Relaxed structures from a DFT study of a regular O atom near the interface of amorphous HfO2 on amorphous InGaZnO4

They can include metastable forms and reference structures, such as a clean host or a free molecule. Learned potentials proposed many of the starting structures, and made any amorphous part.

A reaction's end (Ga20HHf40In20O160Zn20, charge +1), relaxed in r2SCAN:
261
Lattice="11 0 0 0 11 0 0 0 26.3517" pbc="T T T"
O 7.909 1.062 0.065
H 5.446 8.92 0.201
In 1.77 9.295 0.235
O 4.369 5.673 0.386
O 5.224 10.914 0.513
Ga 0.864 4.345 0.696
O 3.554 8.311 0.68
In 9.575 2.144 0.921
O 10.361 5.589 0.883
Zn 5.256 1.942 0.997
O 0.261 7.944 1.111
O 7.622 9.729 1.49
O 7.207 5.508 1.725
Zn 7.045 7.644 1.72
In 1.867 1.059 1.944
O 1.866 5.382 1.941
In 9.733 9.578 1.861
O 0.785 10.287 1.852
O 0.727 2.849 1.976
Zn 7.284 0.565 2.065
In 4.706 9.668 2.1
O 3.669 2.16 2.181
In 3.687 6.599 2.161
Ga 9.024 5.529 2.273
O 6.621 2.408 2.357
O 8.861 7.499 2.353
Ga 0.703 6.778 2.488
O 9.267 0.786 2.627
O 9.211 3.657 2.663
Zn 2.971 3.816 2.847
Zn 6.194 4.22 2.835
O 5.379 7.804 2.793
O 3.137 10.551 3.024
O 2.038 7.865 3.104
O 4.528 4.919 3.422
O 5.844 10.941 3.453
O 10.499 5.93 3.642
Ga 1.524 9.616 3.633
Zn 4.242 1.089 3.783
In 0.111 3.835 3.807
Zn 8.106 2.488 3.877
O 10.411 9.313 3.941
O 1.173 0.696 4.129
O 2.019 4.031 4.534
In 9.164 7.628 4.549
In 10.168 0.415 4.632
O 7.693 6.027 4.553
In 5.803 7.21 4.785
O 3.686 6.838 4.95
O 7.311 8.697 4.94
Ga 6.834 10.421 4.894
O 6.741 3.307 5.042
O 8.153 0.734 5.24
O 10.166 2.678 5.221
O 3.717 1.833 5.454
O 2.029 9.44 5.47
In 3.653 4.817 5.55
Ga 7.274 4.836 5.899
In 2.003 0.655 6.11
Zn 5.412 2.217 6.135
Ga 3.001 8.022 6.135
O 5.645 5.627 6.321
O 5.956 0.127 6.356
O 9.929 7.548 6.497
O 10.943 10.77 6.518
O 4.771 8.492 6.701
Zn 0.403 8.826 6.812
Ga 10.618 3.088 6.969
Ga 7.732 1.016 7.118
O 0.079 4.8 7.431
O 8.346 4.91 7.4
O 1.84 7.448 7.421
Ga 4.867 10.156 7.494
O 0.989 1.955 7.618
O 3.29 4.512 7.576
Ga 9.762 6.124 7.607
O 6.465 2.285 7.731
Zn 5.548 6.978 7.743
O 3.129 10.735 7.707
O 9.185 2.191 7.789
Zn 1.751 5.625 8.107
O 8.447 10.61 8.067
In 10.389 0.413 8.463
O 7.198 7.282 8.685
O 0.586 9.552 8.845
In 7.796 3.498 8.95
O 5.742 10.428 9.06
Zn 2.014 2.289 9.179
Ga 4.196 4.539 9.271
O 4.509 6.447 9.265
O 10.255 6.698 9.343
In 7.556 9.203 9.269
Ga 2.369 10.005 9.264
Zn 5.496 1.407 9.465
O 3.928 2.682 9.554
O 6.093 4.484 10.025
O 3.642 8.91 9.989
O 2.4 5.399 10.113
Ga 10.891 8.356 10.092
O 2.146 0.477 10.289
O 7.177 1.969 10.288
O 10.092 0.945 10.425
Ga 3.151 7.148 10.544
O 9.039 3.981 10.587
In 6.33 6.6 10.561
O 9.264 9.056 10.612
Ga 9.635 5.707 10.792
O 1.335 2.764 10.96
O 1.395 7.911 11.075
O 6.478 8.775 11.093
Ga 4.913 9.849 11.102
O 5.057 0.677 11.323
In 8.308 0.649 11.368
Zn 0.649 0.606 11.574
In 3.383 1.841 11.583
Ga 1.704 4.419 11.647
O 8.18 6.442 11.623
Zn 6.75 3.329 11.72
O 0.003 5.228 11.915
O 4.542 6.747 11.883
O 3.492 3.918 12.149
In 9.87 3.225 12.442
In 8.573 8.444 12.56
O 0.27 9.938 12.557
O 4.212 9.407 12.772
O 7.929 2.165 12.892
Ga 4.463 5.227 12.888
Ga 1.054 8.319 12.965
O 8.055 10.497 13.028
O 10.767 1.544 13.201
O 6.189 4.528 13.151
O 2.63 0.997 13.322
O 2.009 6.679 13.44
O 10.383 7.482 13.367
Zn 5.505 8.241 13.464
O 1.162 3.906 13.59
Zn 7.762 5.79 13.721
O 7.204 7.616 13.846
O 9.378 4.594 13.985
Zn 10.269 10.703 13.953
Hf 0.215 5.718 14.127
Zn 3.276 10.309 14.15
Hf 1.423 2.111 14.459
Hf 7.419 0.958 14.617
O 4.255 5.502 14.719
O 1.845 8.844 14.734
O 5.652 2.243 15.048
Hf 2.987 7.12 15.258
O 4.704 8.206 15.305
Hf 5.672 4.221 15.384
O 8.965 10.865 15.387
O 0.667 0.302 15.514
O 8.427 2.345 15.717
O 7.337 5.202 15.699
O 6.087 10.82 15.716
O 2.876 2.602 15.836
O 1.641 5.643 15.82
O 0.086 2.78 15.926
O 10.19 6.004 15.914
O 3.349 10.717 16.056
Hf 9.19 4.251 16.194
Hf 4.524 1.25 16.505
Hf 9.999 1.141 16.565
Hf 1.308 9.721 16.701
Hf 5.837 9.026 16.752
O 7.518 8.043 16.907
O 2.404 7.837 17.129
O 10.807 8.248 17.122
O 5.372 4.245 17.318
Hf 0.601 6.398 17.433
Hf 1.764 3.332 17.467
O 10.888 4.322 17.645
O 10.474 10.588 17.822
O 5.089 7.382 17.887
O 5.848 1.445 18.026
O 8.311 4.59 17.969
Hf 6.746 6.082 18.108
Hf 9.04 8.742 18.116
O 9.331 1.974 18.293
O 3.467 2.253 18.253
O 2.249 10.236 18.347
O 2.122 5.12 18.541
O 5.105 9.894 18.515
O 7.961 10.389 18.559
O 1.025 1.959 18.651
Hf 3.551 8.471 18.987
Hf 5.215 3.192 19.128
O 8.119 7.156 19.165
Hf 9.829 3.773 19.298
O 10.593 6.096 19.311
Hf 9.66 0.421 19.625
Hf 6.306 0.227 19.731
Hf 2.557 0.821 19.657
O 5.838 5.265 19.669
O 1.67 7.743 19.675
O 9.973 8.875 19.973
O 6.838 2.479 20.148
O 4.556 1.243 20.367
Hf 1.393 5.733 20.353
O 0.5 0.148 20.601
O 8.652 4.769 20.562
O 4.277 7.572 20.642
O 2.993 9.899 20.607
O 0.439 4.003 20.721
O 9.682 2.196 20.759
O 4.155 3.802 20.769
O 8.108 0.163 20.917
Hf 9.257 6.694 20.875
Hf 0.805 9.103 21.008
O 2.27 1.961 21.372
O 5.986 9.9 21.44
Hf 4.68 5.682 21.545
Hf 7.531 3.508 21.712
O 0.158 6.994 21.737
O 7.884 7.807 21.829
Hf 0.381 2.21 21.853
O 2.554 5.914 21.968
Hf 4.184 9.198 22.224
Hf 4.118 2.299 22.294
O 6.515 5.183 22.255
Hf 7.924 9.755 22.366
O 2.074 8.664 22.59
O 10.084 9.525 22.561
O 4.024 0.188 22.845
O 6.152 2.398 22.865
O 8.949 5.656 22.899
O 5.074 7.344 23.083
O 4.146 4.244 23.197
O 8.697 2.872 23.252
O 0.631 0.788 23.444
Hf 1.488 6.938 23.404
O 0.396 3.363 23.514
Hf 7.249 6.717 23.533
O 8.534 0.077 24.041
O 7.295 8.766 24.086
O 3.256 2.092 24.287
Hf 9.696 4.379 24.316
Hf 10.445 10.388 24.353
O 3.985 9.219 24.511
O 6.127 0.304 24.597
Hf 7.267 2.037 24.59
O 0.069 6.002 24.596
O 2.891 6.269 24.672
O 5.88 5.765 24.838
Hf 4.133 0.203 24.858
O 0.641 8.604 24.883
Hf 1.203 2.042 25
Hf 4.027 4.224 25.159
Hf 4.496 7.282 25.202
O 8.432 6.426 25.313
O 8.195 3.655 25.58
O 5.537 2.915 25.696
Hf 7.387 10.073 25.722
O 10.824 0.783 25.924
O 10.725 3.329 25.919
Hf 10.168 7.255 25.876
O 9.358 9.26 25.923
O 2.254 3.652 26.011
O 2.424 0.361 26.138
Zn 7.004 5.045 26.23
O 6.138 8.28 26.312

A reaction's end (Ga20HHf40In20O160Zn20, charge +1), relaxed in r2SCAN:
261
Lattice="11 0 0 0 11 0 0 0 26.3517" pbc="T T T"
O 7.85 0.964 0.096
O 6.084 8.379 0.153
In 1.758 9.304 0.177
O 5.221 0.032 0.45
O 4.412 5.724 0.459
Ga 0.899 4.346 0.723
O 3.441 8.247 0.672
In 9.515 2.17 0.855
O 10.382 5.599 0.894
Zn 5.273 1.986 1
O 0.19 7.983 1.125
Zn 6.797 7.125 1.453
O 7.694 9.809 1.644
O 7.177 5.242 1.678
In 4.799 9.544 1.819
In 9.845 9.653 1.789
O 0.865 10.285 1.834
In 1.924 1.058 1.914
O 0.838 2.876 2.015
O 1.836 5.389 1.995
Zn 7.326 0.675 2.134
O 3.705 2.147 2.2
Ga 8.988 5.5 2.225
In 3.626 6.582 2.237
O 8.636 7.425 2.231
H 7.472 9.072 2.23
O 6.635 2.426 2.386
Ga 0.649 6.791 2.47
O 9.348 0.796 2.568
O 9.253 3.642 2.647
O 5.377 7.729 2.769
Zn 2.936 3.742 2.922
O 3.249 10.457 2.881
Zn 6.159 4.163 3.009
O 1.99 7.835 3.131
O 5.886 10.847 3.367
O 4.474 4.877 3.486
O 10.43 5.962 3.619
Ga 1.668 9.624 3.585
Zn 4.286 0.948 3.727
In 0.111 3.869 3.794
Zn 8.198 2.53 3.948
O 10.307 9.292 3.868
O 1.229 0.622 4.087
O 7.644 6.007 4.531
In 9.111 7.61 4.476
In 10.198 0.369 4.58
O 1.984 4.013 4.609
In 5.785 7.226 4.771
O 3.671 6.851 4.94
O 7.3 8.691 4.922
Ga 6.841 10.421 4.855
O 6.742 3.325 5.032
O 8.171 0.733 5.2
O 10.163 2.662 5.182
O 3.741 1.745 5.384
O 2.063 9.447 5.444
In 3.63 4.844 5.572
Ga 7.248 4.856 5.917
In 2.019 0.639 6.091
Zn 5.4 2.201 6.103
Ga 2.999 8.028 6.139
O 5.973 0.12 6.325
O 5.624 5.644 6.331
O 9.91 7.531 6.442
O 10.953 10.753 6.481
O 4.769 8.494 6.699
Zn 0.38 8.806 6.774
Ga 10.623 3.075 6.938
Ga 7.735 1.007 7.088
O 0.072 4.788 7.408
O 8.338 4.912 7.397
O 1.82 7.44 7.4
Ga 4.877 10.163 7.474
O 0.99 1.941 7.594
O 3.274 4.505 7.587
Ga 9.762 6.124 7.576
O 6.465 2.281 7.699
Zn 5.545 6.992 7.75
O 3.138 10.735 7.703
O 9.186 2.184 7.76
O 8.454 10.598 8.033
Zn 1.732 5.622 8.113
In 10.391 0.402 8.435
O 7.196 7.287 8.688
O 0.589 9.547 8.822
In 7.796 3.487 8.936
O 5.752 10.435 9.037
Zn 2.01 2.288 9.165
Ga 4.193 4.54 9.275
O 4.503 6.45 9.266
O 10.261 6.69 9.319
In 7.558 9.211 9.261
Ga 2.371 10.007 9.255
Zn 5.49 1.404 9.453
O 3.925 2.68 9.549
O 6.092 4.484 10.016
O 3.641 8.915 9.994
O 2.39 5.404 10.11
Ga 10.894 8.35 10.07
O 2.135 0.479 10.279
O 7.17 1.968 10.277
O 10.084 0.933 10.401
Ga 3.148 7.15 10.546
O 9.036 3.977 10.577
In 6.327 6.604 10.561
O 9.268 9.047 10.599
Ga 9.633 5.704 10.773
O 1.333 2.767 10.947
O 1.39 7.915 11.069
O 6.479 8.784 11.088
Ga 4.909 9.846 11.114
O 5.046 0.674 11.312
In 8.307 0.656 11.365
Zn 0.635 0.611 11.56
In 3.374 1.842 11.577
Ga 1.697 4.42 11.643
O 8.183 6.441 11.614
Zn 6.743 3.335 11.71
O 10.996 5.229 11.909
O 4.539 6.75 11.882
O 3.488 3.923 12.139
In 9.862 3.235 12.444
In 8.575 8.446 12.551
O 0.274 9.949 12.562
O 4.216 9.41 12.788
O 7.922 2.17 12.888
Ga 4.457 5.23 12.889
Ga 1.05 8.326 12.963
O 8.065 10.502 13.025
O 6.182 4.529 13.147
O 10.767 1.553 13.193
O 2.633 1.009 13.328
O 2.007 6.691 13.442
O 10.383 7.487 13.366
Zn 5.508 8.248 13.486
O 1.162 3.913 13.589
Zn 7.757 5.788 13.714
O 7.208 7.618 13.838
O 9.38 4.601 13.985
Zn 10.265 10.712 13.954
Hf 0.214 5.726 14.128
Zn 3.268 10.319 14.157
Hf 1.419 2.118 14.464
Hf 7.417 0.966 14.623
O 4.251 5.511 14.719
O 1.843 8.853 14.742
O 5.649 2.253 15.063
Hf 2.983 7.131 15.265
O 4.707 8.208 15.324
Hf 5.666 4.231 15.396
O 8.962 10.874 15.39
O 0.663 0.308 15.521
O 8.425 2.351 15.721
O 7.338 5.2 15.684
O 6.088 10.827 15.727
O 2.871 2.608 15.846
O 1.641 5.655 15.826
O 0.083 2.785 15.933
O 10.191 6.011 15.916
O 3.347 10.725 16.064
Hf 9.185 4.261 16.194
Hf 4.52 1.258 16.518
Hf 9.995 1.147 16.574
Hf 1.305 9.729 16.713
Hf 5.836 9.034 16.771
O 7.514 8.044 16.928
O 2.4 7.846 17.14
O 10.803 8.254 17.136
O 5.377 4.265 17.334
Hf 0.597 6.404 17.442
Hf 1.76 3.339 17.479
O 10.884 4.331 17.652
O 10.473 10.596 17.833
O 5.086 7.395 17.912
O 5.846 1.457 18.039
O 8.307 4.607 17.968
Hf 6.743 6.097 18.139
Hf 9.038 8.746 18.137
O 9.327 1.98 18.304
O 3.465 2.265 18.266
O 2.248 10.249 18.357
O 5.098 9.908 18.529
O 2.114 5.129 18.554
O 7.957 10.395 18.569
O 1.022 1.969 18.668
Hf 3.542 8.483 19.004
Hf 5.212 3.204 19.144
O 8.116 7.17 19.194
Hf 9.824 3.782 19.303
O 10.591 6.107 19.326
Hf 9.658 0.424 19.641
Hf 6.301 0.236 19.741
Hf 2.55 0.83 19.678
O 5.837 5.279 19.697
O 1.666 7.754 19.694
O 9.976 8.889 19.988
O 6.833 2.488 20.166
O 4.551 1.254 20.378
Hf 1.389 5.745 20.371
O 0.496 0.157 20.62
O 8.636 4.778 20.554
O 2.98 9.904 20.624
O 0.428 4.016 20.731
O 4.263 7.583 20.664
O 9.674 2.204 20.77
O 4.157 3.815 20.787
O 8.101 0.155 20.931
Hf 9.262 6.695 20.902
Hf 0.798 9.105 21.035
O 2.265 1.976 21.392
O 5.976 9.901 21.449
Hf 4.68 5.701 21.576
Hf 7.542 3.518 21.725
O 0.165 7.006 21.76
Hf 0.373 2.226 21.868
O 7.89 7.805 21.866
O 2.553 5.911 21.991
Hf 4.175 9.197 22.245
Hf 4.122 2.315 22.307
O 6.516 5.179 22.286
Hf 7.888 9.756 22.383
O 2.072 8.666 22.62
O 10.053 9.537 22.581
O 4.014 0.2 22.838
O 6.168 2.391 22.887
O 8.966 5.633 22.886
O 5.09 7.363 23.107
O 4.159 4.268 23.21
O 8.714 2.884 23.258
Hf 1.524 6.933 23.442
O 0.6 0.802 23.465
O 0.406 3.385 23.526
Hf 7.251 6.686 23.561
O 8.504 0.115 24.015
O 7.261 8.739 24.131
O 3.264 2.111 24.291
Hf 9.708 4.397 24.346
Hf 10.392 10.409 24.368
O 6.119 0.257 24.534
Hf 7.331 1.931 24.547
O 3.952 9.246 24.532
O 0.088 6.017 24.624
O 2.957 6.318 24.713
Hf 4.119 0.229 24.851
O 5.896 5.797 24.899
O 0.575 8.627 24.892
Hf 1.211 2.053 25.009
Hf 4.013 4.33 25.169
O 8.466 6.303 25.291
Hf 4.577 7.388 25.311
O 8.285 3.5 25.643
O 5.577 3.024 25.727
Hf 7.222 9.994 25.766
O 10.788 0.798 25.936
O 10.777 3.342 25.941
Hf 10.118 7.255 25.887
O 2.281 3.682 26.014
O 9.271 9.274 25.958
O 2.394 0.387 26.105
Zn 6.838 4.682 26.21

A reaction's end (Ga20HHf40In20O160Zn20, charge +1), relaxed in HSE06:
261
Lattice="11 0 0 0 11 0 0 0 26.3517" pbc="T T T"
O 7.932 1.137 0.069
In 1.755 9.293 0.251
O 4.349 5.714 0.422
O 5.294 10.956 0.462
Ga 0.838 4.338 0.685
O 3.55 8.322 0.664
O 10.336 5.587 0.835
Zn 5.279 1.984 1.009
In 9.656 2.075 0.955
O 0.218 7.949 1.115
O 7.606 9.766 1.506
O 7.2 5.423 1.728
Zn 7.01 7.541 1.814
In 1.892 1.024 1.922
O 1.829 5.357 1.946
In 4.803 9.626 1.941
In 9.704 9.554 1.868
O 0.775 10.273 1.851
O 0.736 2.812 1.954
Zn 7.305 0.59 2.094
O 3.665 2.135 2.176
Ga 9.021 5.485 2.223
In 3.656 6.594 2.196
O 6.615 2.392 2.415
O 8.837 7.459 2.357
Ga 0.67 6.763 2.469
O 9.297 0.761 2.64
O 9.242 3.625 2.647
O 5.344 7.79 2.812
Zn 2.975 3.786 2.851
O 3.185 10.476 2.896
Zn 6.209 4.203 2.95
O 2.019 7.83 3.076
O 4.502 4.902 3.444
O 5.845 10.881 3.429
O 10.481 5.895 3.612
Ga 1.585 9.604 3.589
Zn 4.234 0.99 3.746
In 0.122 3.821 3.787
Zn 8.153 2.479 3.909
O 10.37 9.278 3.927
O 1.207 0.629 4.11
O 2.016 4.002 4.538
In 9.141 7.597 4.539
In 10.194 0.359 4.617
O 7.653 6.028 4.569
In 5.783 7.228 4.808
O 3.675 6.844 4.944
O 7.305 8.679 4.943
Ga 6.844 10.405 4.868
O 6.753 3.319 5.042
O 8.174 0.705 5.232
O 10.194 2.645 5.194
O 3.736 1.729 5.433
O 2.044 9.423 5.43
In 3.622 4.844 5.54
Ga 7.248 4.847 5.921
In 2.014 0.614 6.097
Zn 5.424 2.183 6.105
Ga 2.997 8.024 6.131
O 5.98 0.1 6.343
O 5.622 5.636 6.321
O 9.924 7.494 6.474
O 10.953 10.735 6.506
O 4.764 8.48 6.695
Zn 0.388 8.787 6.79
Ga 10.63 3.044 6.948
Ga 7.738 0.983 7.108
O 0.072 4.758 7.423
O 8.327 4.895 7.414
O 1.828 7.424 7.389
Ga 4.874 10.147 7.475
O 0.996 1.915 7.596
O 3.292 4.511 7.558
Ga 9.765 6.083 7.599
O 6.479 2.257 7.715
O 3.125 10.686 7.692
O 9.193 2.166 7.775
Zn 5.527 6.973 7.755
Zn 1.744 5.604 8.1
O 8.448 10.585 8.067
In 10.386 0.374 8.443
O 7.166 7.294 8.701
O 0.584 9.521 8.838
In 7.797 3.463 8.945
O 5.741 10.412 9.04
Zn 2.021 2.255 9.163
Ga 4.194 4.53 9.261
O 4.492 6.429 9.273
O 10.238 6.657 9.339
In 7.546 9.2 9.279
Ga 2.364 9.986 9.258
Zn 5.496 1.388 9.465
O 3.929 2.681 9.543
O 6.098 4.483 10.008
O 3.624 8.897 10.009
O 2.384 5.389 10.11
Ga 10.885 8.319 10.073
O 2.142 0.463 10.269
O 7.171 1.957 10.293
O 10.087 0.899 10.397
O 8.995 3.96 10.623
In 6.316 6.599 10.559
Ga 3.141 7.13 10.553
O 9.262 9.012 10.6
Ga 9.608 5.686 10.797
O 1.353 2.745 10.948
O 1.379 7.893 11.072
O 6.467 8.775 11.09
Ga 4.896 9.834 11.113
O 5.019 0.661 11.301
In 8.327 0.684 11.38
Zn 0.642 0.612 11.558
In 3.372 1.843 11.57
Ga 1.69 4.401 11.635
O 8.16 6.435 11.619
Zn 6.773 3.365 11.705
O 10.985 5.203 11.911
O 4.533 6.73 11.876
O 3.477 3.914 12.151
In 9.852 3.248 12.49
In 8.574 8.448 12.542
O 0.285 9.95 12.565
O 4.221 9.41 12.791
O 7.927 2.177 12.899
Ga 4.45 5.22 12.89
Ga 1.039 8.322 12.958
O 8.085 10.511 13.014
O 10.767 1.566 13.193
O 6.176 4.534 13.162
O 2.631 1.02 13.319
O 1.997 6.7 13.448
O 10.376 7.483 13.352
Zn 5.518 8.264 13.495
O 1.153 3.916 13.594
Zn 7.747 5.808 13.731
O 7.223 7.643 13.839
Zn 10.27 10.723 13.949
O 9.375 4.615 14.002
Hf 0.217 5.729 14.129
Zn 3.256 10.325 14.145
Hf 1.424 2.121 14.463
Hf 7.422 0.975 14.629
O 4.247 5.515 14.717
O 1.837 8.854 14.744
O 5.656 2.262 15.078
Hf 2.981 7.14 15.261
O 4.71 8.207 15.326
Hf 5.664 4.24 15.396
O 8.962 10.891 15.388
O 0.662 0.313 15.516
O 8.439 2.363 15.715
O 7.335 5.207 15.698
O 6.086 10.835 15.722
O 2.873 2.611 15.846
O 1.64 5.67 15.822
O 0.102 2.788 15.94
O 10.197 6.013 15.918
O 3.344 10.735 16.056
Hf 9.181 4.273 16.204
Hf 4.522 1.259 16.52
Hf 10.002 1.157 16.568
Hf 1.313 9.733 16.706
Hf 5.837 9.04 16.768
O 7.517 8.059 16.933
O 2.403 7.854 17.136
O 10.808 8.259 17.137
O 5.38 4.282 17.332
Hf 0.599 6.407 17.438
Hf 1.759 3.34 17.477
O 10.883 4.336 17.652
O 10.47 10.601 17.823
O 5.095 7.41 17.91
O 5.848 1.469 18.04
O 8.311 4.62 17.981
Hf 6.739 6.103 18.138
Hf 9.044 8.756 18.131
O 9.338 1.99 18.289
O 3.472 2.271 18.256
O 2.253 10.25 18.354
O 2.103 5.138 18.549
O 5.098 9.921 18.514
O 7.965 10.403 18.571
O 1.04 1.969 18.664
Hf 3.542 8.496 19
Hf 5.213 3.213 19.138
O 8.118 7.183 19.191
Hf 9.829 3.79 19.306
O 10.591 6.118 19.323
Hf 9.658 0.431 19.627
Hf 6.306 0.245 19.736
Hf 2.563 0.836 19.666
O 5.832 5.283 19.686
O 1.669 7.763 19.69
O 9.976 8.903 19.986
O 6.837 2.52 20.162
O 4.561 1.27 20.373
Hf 1.375 5.752 20.364
O 0.502 0.162 20.613
O 8.672 4.796 20.586
O 2.987 9.914 20.615
O 9.709 2.2 20.73
O 0.435 4.016 20.73
O 4.26 7.593 20.654
O 4.157 3.82 20.779
O 8.1 0.188 20.921
Hf 9.252 6.728 20.889
Hf 0.808 9.117 21.02
O 2.279 1.97 21.383
O 5.981 9.922 21.428
Hf 4.655 5.707 21.566
Hf 7.516 3.559 21.719
O 0.151 7.02 21.748
Hf 0.387 2.203 21.846
O 7.9 7.844 21.87
O 2.533 5.934 21.982
Hf 4.193 9.21 22.231
Hf 4.126 2.322 22.304
O 6.494 5.224 22.257
Hf 7.907 9.798 22.389
O 2.069 8.681 22.605
O 10.056 9.555 22.593
O 4.033 0.211 22.849
O 6.163 2.462 22.887
O 8.902 5.665 22.949
O 5.071 7.369 23.08
O 8.746 2.85 23.185
O 4.123 4.268 23.195
Hf 1.493 6.962 23.425
O 0.614 0.807 23.458
O 0.439 3.366 23.507
Hf 7.198 6.753 23.527
O 8.513 0.127 24.06
O 7.179 8.863 24.084
O 3.282 2.11 24.313
Hf 9.737 4.352 24.258
Hf 10.415 10.412 24.381
O 4.009 9.244 24.503
O 6.12 0.408 24.598
Hf 7.327 2.065 24.562
O 0.025 6.035 24.579
O 2.915 6.331 24.691
Hf 4.14 0.218 24.857
O 5.837 5.8 24.854
O 0.622 8.63 24.907
Hf 1.222 2.047 24.997
Hf 3.999 4.305 25.154
Hf 4.517 7.365 25.283
O 8.174 3.765 25.439
O 8.306 6.694 25.352
O 5.561 3.07 25.776
Hf 7.309 10.13 25.761
O 10.863 0.781 25.943
O 10.699 3.306 25.909
Hf 10.13 7.291 25.866
H 7.078 7.574 25.935
O 9.328 9.316 25.936
O 2.226 3.696 25.982
O 2.437 0.351 26.139
Zn 6.808 4.867 26.269
O 6.332 8.111 26.344
